Relaxed point defects in Ag3PS4 (Pmn21)

Each is one defect in a periodic cell, named by the atoms that it adds and removes. Nearby atoms may have rearranged, and its site needn't be the most stable one. Unless it was free, the lattice is the bulk crystal's, which may come from another functional.

One interstitial H atom (Ag18HP6S24, charge +1), relaxed in r2SCAN:
49
Lattice="0 6.9079 -6.5099 7.6385 0 -6.5099 -7.6385 -6.9079 -6.5099" pbc="T T T"
P -0.005 -1.567 -16.313
S -1.744 -2.423 -15.69
H 1.213 0.673 -15.532
S -0.083 0.331 -15.296
Ag -2.102 -2.129 -13.203
Ag 5.544 4.853 -13.171
Ag 2.074 -2.157 -13.086
P -3.811 1.315 -13.047
P 3.77 1.348 -13.041
Ag -0.121 -6.08 -12.83
S -2.092 -4.546 -12.352
Ag -0.037 1.221 -12.369
S 2.151 2.448 -12.378
S -2.227 2.461 -12.383
S 3.761 -0.513 -12.189
S -3.72 -0.521 -12.14
S -0.006 -1.269 -11.798
Ag 2.42 -4.199 -10.101
Ag 5.927 1.965 -10.04
Ag -1.545 -4.86 -9.905
Ag 1.632 1.977 -9.915
Ag -1.816 2.095 -9.928
P -0.032 -1.287 -9.752
Ag 3.838 -0.837 -9.602
Ag -3.849 -1.228 -9.534
Ag 3.658 5.822 -9.495
S -5.991 -2.513 -9.061
S -1.646 -2.417 -9.131
S 1.576 4.459 -9.085
S -1.781 4.566 -9.129
S 1.689 -2.149 -8.995
S -0.147 0.564 -8.872
S -3.723 -5.617 -8.582
S -3.944 1.178 -8.598
S 3.818 1.459 -8.535
Ag -2.171 -1.988 -6.722
Ag 2.304 4.831 -6.696
Ag 2.122 -1.939 -6.527
P 3.849 1.364 -6.488
Ag 0.038 0.973 -6.223
S -2.151 2.338 -5.973
S -5.577 -4.668 -5.949
S 2.164 2.367 -5.843
S 3.908 -0.488 -5.615
S -0.061 -1.402 -5.287
S 0.081 5.408 -5.312
Ag 1.766 1.895 -3.424
P -0.065 -1.383 -3.24
S -0.036 0.494 -2.404

One interstitial H atom (Ag18HP6S24, charge -1), loosely relaxed in r2SCAN:
49
Lattice="0 6.9079 -6.5099 7.6385 0 -6.5099 -7.6385 -6.9079 -6.5099" pbc="T T T"
P 0.387 -1.106 -16.479
Ag 1.548 2.115 -16.252
S -1.531 -2.298 -15.735
S -0.177 0.559 -15.293
Ag -2.133 -1.99 -13.392
Ag 5.278 4.825 -13.277
Ag 2.066 -2.159 -13.101
P -3.88 1.319 -12.991
P 3.786 1.302 -13.039
Ag -0.035 -6.073 -12.858
Ag -0.085 1.004 -12.698
S -2.115 -4.502 -12.437
S 2.111 2.342 -12.387
S 5.449 2.351 -12.435
S -2.224 2.383 -12.341
S -3.758 -0.546 -12.137
S 3.783 -0.539 -12.138
S -0.032 -1.368 -11.761
H -6.162 -0.338 -10.495
Ag -1.705 -4.874 -10.021
Ag -1.702 1.977 -9.913
Ag 1.721 2.01 -9.908
Ag 6.086 2.255 -9.945
P 0.019 -1.353 -9.721
Ag 3.841 -0.979 -9.475
Ag -3.786 -1.195 -9.432
Ag 3.933 5.787 -9.377
S -1.688 4.49 -9.191
S 1.683 4.538 -9.168
S -5.918 -2.468 -9.055
S -1.616 -2.417 -9.059
S 1.727 -2.331 -9.086
S -0.005 0.507 -8.845
S -3.869 1.258 -8.575
S 3.88 1.392 -8.584
S -3.888 -5.57 -8.524
Ag 2.027 5.036 -6.705
Ag -2.155 -2.064 -6.632
Ag 2.233 -2.06 -6.614
P 3.829 1.401 -6.534
Ag 0.022 1.063 -6.153
S 2.159 2.461 -5.924
S -5.585 -4.639 -5.778
S 3.824 -0.422 -5.595
S -0.154 5.368 -5.46
S 0.01 -1.377 -5.352
Ag 1.628 2.033 -3.491
P -0.008 -1.381 -3.301
S -0.068 0.491 -2.474

One interstitial H atom (Ag18HP6S24, atomic moments summing to 0.7 μB), loosely relaxed in r2SCAN:
49
Lattice="0 6.9079 -6.5099 7.6385 0 -6.5099 -7.6385 -6.9079 -6.5099" pbc="T T T"
P 0.008 -1.481 -16.427
S -1.705 -2.459 -15.752
H 1.122 0.923 -15.238
S -0.174 0.66 -14.938
Ag -2.062 -2.128 -13.286
Ag 1.974 -2.166 -13.153
Ag 5.509 4.845 -13.233
P -3.856 1.321 -13.039
P 3.779 1.329 -13.031
Ag -0.111 -6.322 -12.798
Ag -0.071 1.338 -12.452
S -2.005 -4.589 -12.403
S -2.351 2.514 -12.286
S 2.211 2.462 -12.31
S 3.713 -0.542 -12.201
S -3.683 -0.519 -12.144
S -0.021 -1.201 -11.771
Ag 2.244 -4.285 -10.096
Ag 5.994 2.003 -10.052
Ag -1.477 -4.843 -9.981
Ag 1.663 1.948 -9.892
Ag -1.815 2.047 -9.879
P -0.054 -1.282 -9.739
Ag -3.934 -1.196 -9.553
Ag 3.793 -0.888 -9.608
Ag 3.771 5.777 -9.419
S -1.779 4.551 -9.186
S -6.008 -2.524 -9.118
S -1.699 -2.355 -9.137
S 1.606 4.458 -9.138
S 1.655 -2.188 -8.984
S -0.112 0.565 -8.835
S -3.72 -5.616 -8.566
S -3.956 1.21 -8.586
S 3.871 1.414 -8.549
Ag -2.168 -1.989 -6.717
Ag 2.357 4.861 -6.749
Ag 2.168 -1.946 -6.536
P 3.909 1.343 -6.502
Ag 0.106 1.009 -6.187
S -5.66 -4.724 -5.961
S -2.132 2.307 -5.989
S 2.248 2.378 -5.851
S 3.938 -0.493 -5.595
S 0.091 5.114 -5.47
S -0.043 -1.4 -5.319
Ag 1.758 1.911 -3.428
P -0.052 -1.396 -3.27
S -0.026 0.471 -2.428
